Relaxed surfaces of KIr2O4 (Pmmn)

Miller indices refer to the conventional cell with roughly a = 6.3 Å, b = 12.2 Å, c = 5.4 Å. A slab's termination, or an adsorbate's site, needn't be the most stable one. Unless it was free, the lattice is the bulk crystal's, which may come from another functional.

A (010) slab (16 Ir, 8 K and 32 O atoms), relaxed in RPBE:
56
Lattice="6.4032 0 0 0 11.0853 0 0 0 28.2359" pbc="T T F"
K 4.802 4.537 8.182
K 1.601 10.109 8.188
O 1.601 0.877 10.014
O 0.022 3.617 9.994
O 3.18 3.617 9.994
O 4.802 6.407 9.976
O 3.206 9.16 9.993
O 6.399 9.16 9.993
O 4.802 0.846 10.059
O 1.601 6.402 10.098
Ir 4.802 2.698 10.925
Ir 4.802 8.24 10.911
Ir 1.601 2.705 10.95
Ir 3.208 5.473 10.952
Ir 6.397 5.473 10.952
Ir 1.601 8.25 10.962
Ir 3.202 11.015 10.954
Ir 6.403 11.015 10.954
O 0 1.788 11.897
O 3.202 1.788 11.897
O 1.601 4.541 11.871
O 4.802 4.543 11.878
O 3.219 7.331 11.896
O 6.386 7.331 11.896
O 1.601 10.091 11.896
O 4.802 10.072 11.852
K 1.601 0.688 14.127
K 4.802 2.973 14.124
K 1.601 6.231 14.109
K 4.802 8.516 14.111
O 3.219 1.788 16.34
O 6.386 1.788 16.34
O 1.601 4.549 16.34
O 0 7.33 16.338
O 3.202 7.33 16.338
O 4.802 4.53 16.384
O 1.601 10.084 16.364
O 4.802 10.086 16.358
Ir 1.601 2.707 17.274
Ir 4.802 2.697 17.325
Ir 3.202 5.473 17.282
Ir 6.403 5.473 17.282
Ir 1.601 8.247 17.286
Ir 4.802 8.241 17.311
Ir 3.208 11.016 17.284
Ir 6.397 11.016 17.284
O 1.601 0.86 18.138
O 3.206 3.618 18.243
O 6.399 3.618 18.243
O 1.601 6.419 18.222
O 4.802 6.389 18.176
O 0.022 9.16 18.242
O 3.18 9.16 18.242
O 4.802 0.864 18.26
K 1.601 4.566 20.048
K 4.802 10.08 20.054

A (010) slab with O added as an adsorbate (16 Ir, 8 K and 33 O atoms), relaxed in RPBE with the first 38 atoms held:
57
Lattice="6.4032 0 0 0 11.0853 0 0 0 28.2359" pbc="T T F"
K 4.802 4.537 6.932
K 1.601 10.109 6.938
O 0.022 3.617 8.744
O 3.18 3.617 8.744
O 4.802 6.407 8.726
O 3.206 9.16 8.743
O 6.399 9.16 8.743
O 4.802 0.846 8.809
O 1.601 0.877 8.764
O 1.601 6.402 8.848
Ir 1.601 2.705 9.7
Ir 4.802 2.698 9.675
Ir 3.208 5.473 9.702
Ir 6.397 5.473 9.702
Ir 4.802 8.24 9.661
Ir 1.601 8.25 9.712
Ir 3.202 11.015 9.704
Ir 6.403 11.015 9.704
O 0 1.788 10.647
O 3.202 1.788 10.647
O 1.601 4.541 10.621
O 4.802 4.543 10.628
O 3.219 7.331 10.646
O 6.386 7.331 10.646
O 1.601 10.091 10.646
O 4.802 10.072 10.602
K 1.601 0.688 12.877
K 4.802 2.973 12.874
K 1.601 6.231 12.859
K 4.802 8.516 12.861
O 3.219 1.788 15.09
O 6.386 1.788 15.09
O 1.601 4.549 15.09
O 4.802 4.53 15.134
O 0 7.33 15.088
O 3.202 7.33 15.088
O 1.601 10.084 15.114
O 4.802 10.086 15.108
Ir 1.601 2.657 15.933
Ir 3.225 0.009 16.017
Ir 6.38 0.009 16.017
Ir 3.21 5.496 16.08
Ir 6.395 5.496 16.08
Ir 1.601 8.281 16.054
Ir 4.802 8.274 16.064
O 0.005 9.226 16.944
O 3.197 9.226 16.944
O 4.802 0.54 17.044
O 1.601 0.886 16.985
O 1.601 6.423 16.963
O 4.802 6.493 17.022
O 0.364 3.747 17.121
O 2.838 3.747 17.121
Ir 4.802 3.664 17.132
O 4.802 2.799 18.681
K 4.802 10.015 18.948
K 1.601 4.701 19.136

A (010) slab (16 Ir, 8 K and 32 O atoms), relaxed in RPBE with the first 38 atoms held:
56
Lattice="6.4032 0 0 0 11.0853 0 0 0 28.2359" pbc="T T F"
K 4.802 4.537 6.932
K 1.601 10.109 6.938
O 0.022 3.617 8.744
O 3.18 3.617 8.744
O 4.802 6.407 8.726
O 3.206 9.16 8.743
O 6.399 9.16 8.743
O 4.802 0.846 8.809
O 1.601 0.877 8.764
O 1.601 6.402 8.848
Ir 1.601 2.705 9.7
Ir 4.802 2.698 9.675
Ir 3.208 5.473 9.702
Ir 6.397 5.473 9.702
Ir 4.802 8.24 9.661
Ir 1.601 8.25 9.712
Ir 3.202 11.015 9.704
Ir 6.403 11.015 9.704
O 0 1.788 10.647
O 3.202 1.788 10.647
O 1.601 4.541 10.621
O 4.802 4.543 10.628
O 3.219 7.331 10.646
O 6.386 7.331 10.646
O 1.601 10.091 10.646
O 4.802 10.072 10.602
K 1.601 0.688 12.877
K 4.802 2.973 12.874
K 1.601 6.231 12.859
K 4.802 8.516 12.861
O 3.219 1.788 15.09
O 6.386 1.788 15.09
O 1.601 4.549 15.09
O 4.802 4.53 15.134
O 0 7.33 15.088
O 3.202 7.33 15.088
O 1.601 10.084 15.114
O 4.802 10.086 15.108
Ir 1.601 2.612 15.948
Ir 3.229 0.009 16.026
Ir 6.376 0.009 16.026
Ir 1.601 8.284 16.05
Ir 0.002 5.506 16.062
Ir 3.199 5.506 16.062
Ir 4.802 8.272 16.059
Ir 4.802 3.57 16.867
O 0.006 9.227 16.941
O 3.196 9.227 16.941
O 1.601 0.852 16.994
O 1.601 6.419 16.982
O 4.802 6.475 17.015
O 4.802 0.691 17.071
O 0.311 3.547 17.154
O 2.89 3.547 17.154
K 4.802 9.933 18.882
K 1.601 4.849 19.009

A (010) slab with Cl added as an adsorbate (1 Cl, 16 Ir, 8 K and 32 O atoms), relaxed in RPBE with the first 38 atoms held:
57
Lattice="6.4032 0 0 0 11.0853 0 0 0 28.2359" pbc="T T F"
K 4.802 4.537 6.932
K 1.601 10.109 6.938
O 0.022 3.617 8.744
O 3.18 3.617 8.744
O 4.802 6.407 8.726
O 3.206 9.16 8.743
O 6.399 9.16 8.743
O 4.802 0.846 8.809
O 1.601 0.877 8.764
O 1.601 6.402 8.848
Ir 1.601 2.705 9.7
Ir 4.802 2.698 9.675
Ir 3.208 5.473 9.702
Ir 6.397 5.473 9.702
Ir 4.802 8.24 9.661
Ir 1.601 8.25 9.712
Ir 3.202 11.015 9.704
Ir 6.403 11.015 9.704
O 0 1.788 10.647
O 3.202 1.788 10.647
O 1.601 4.541 10.621
O 4.802 4.543 10.628
O 3.219 7.331 10.646
O 6.386 7.331 10.646
O 1.601 10.091 10.646
O 4.802 10.072 10.602
K 1.601 0.688 12.877
K 4.802 2.973 12.874
K 1.601 6.231 12.859
K 4.802 8.516 12.861
O 3.219 1.788 15.09
O 6.386 1.788 15.09
O 1.601 4.549 15.09
O 4.802 4.53 15.134
O 0 7.33 15.088
O 3.202 7.33 15.088
O 1.601 10.084 15.114
O 4.802 10.086 15.108
Ir 1.601 2.707 16.025
Ir 3.21 5.47 16.035
Ir 6.395 5.471 16.035
Ir 1.599 8.254 16.048
Ir 4.803 2.698 16.088
Ir 4.804 8.244 16.059
Ir 3.209 11.013 16.052
Ir 6.396 11.012 16.053
O 1.6 0.864 16.886
O 4.804 0.851 16.941
O 1.602 6.394 16.888
O 0.016 3.625 16.978
O 3.187 3.625 16.98
O 4.802 6.4 16.98
O 3.203 9.163 16.952
O 6.401 9.166 16.976
K 1.62 4.553 19.172
K 5.05 8.06 19.543
Cl 1.454 7.128 20.631
